Relaxed crystal structures

MnTiO2(OH)2 (Fdd2), relaxed in r2SCAN+U:
{"group": "Fdd2", "cell": {"a": 10.136, "b": 8.994, "c": 6.342}, "sites": [["Mn", "8a", 0, 0, 0], ["Ti", "8a", 0, 0, 0.5427], ["O", "16b", 0.1803, 0.1211, 0.9784], ["O", "16b", 0.1733, 0.1173, 0.5167], ["H", "16b", 0.2345, 0.0301, 0.5049]]}

MnTiO4 (I41md), relaxed in SCAN:
{"group": "I4_1md", "cell": {"a": 6.346, "c": 5.805}, "sites": [["Mn", "4a", 0, 0, 0], ["Ti", "4a", 0, 0, 0.4977], ["O", "8b", 0, 0.3023, 0.0015], ["O", "8b", 0, 0.3065, 0.4888]]}

MnTiO3F (Cc), relaxed in r2SCAN+U:
{"group": "Cc", "cell": {"a": 6.128, "b": 9.15, "c": 5.67, "beta": 125.93}, "sites": [["Mn", "4a", 0.9975, 0.8687, 0.995], ["Ti", "4a", 0.4828, 0.8978, 0.023], ["O", "4a", 0.1617, 0.0153, 0.2978], ["O", "4a", 0.8473, 0.7198, 0.6937], ["O", "4a", 0.6517, 0.0381, 0.3264], ["F", "4a", 0.3348, 0.7284, 0.7243]]}

FeTiO3F (P21), relaxed in r2SCAN+U:
{"group": "P2_1", "cell": {"a": 4.631, "b": 4.613, "c": 6.052, "beta": 90.19}, "sites": [["Fe", "2a", 0.7452, 0.99, 0.886], ["Ti", "2a", 0.7917, 0.025, 0.3552], ["O", "2a", 0.0451, 0.3095, 0.8645], ["O", "2a", 0.4404, 0.7001, 0.8659], ["O", "2a", 0.0628, 0.3158, 0.382], ["F", "2a", 0.4538, 0.714, 0.3867]]}

CoTiO3F (Cc), relaxed in r2SCAN+U:
{"group": "Cc", "cell": {"a": 6.067, "b": 9.135, "c": 5.495, "beta": 123.92}, "sites": [["Co", "4a", 0.0075, 0.8717, 0.985], ["Ti", "4a", 0.4912, 0.8966, 0.0173], ["O", "4a", 0.1626, 0.018, 0.2983], ["O", "4a", 0.872, 0.7245, 0.7082], ["O", "4a", 0.6524, 0.033, 0.3157], ["F", "4a", 0.3477, 0.7261, 0.7094]]}

FeTiO3F (Pc), relaxed in r2SCAN+U:
{"group": "Pc", "cell": {"a": 4.559, "b": 5.533, "c": 5.041, "beta": 89.25}, "sites": [["Fe", "2a", 0.47, 0.6689, 0.24], ["Ti", "2a", 0.0118, 0.1439, 0.2853], ["O", "2a", 0.2741, 0.3838, 0.4088], ["F", "2a", 0.7416, 0.3783, 0.0882], ["O", "2a", 0.2266, 0.8899, 0.4357], ["O", "2a", 0.7754, 0.8798, 0.0908]]}

FeTiO3F (P41), relaxed in r2SCAN+U:
{"group": "P4_1", "cell": {"a": 6.553, "c": 6.046}, "sites": [["Fe", "4a", 0.2425, 0.7375, 0.985], ["Ti", "4a", 0.2398, 0.7795, 0.519], ["O", "4a", 0.2503, 0.0481, 0.9868], ["O", "4a", 0.2526, 0.4414, 0.9881], ["O", "4a", 0.2524, 0.062, 0.5046], ["F", "4a", 0.2528, 0.4509, 0.5042]]}
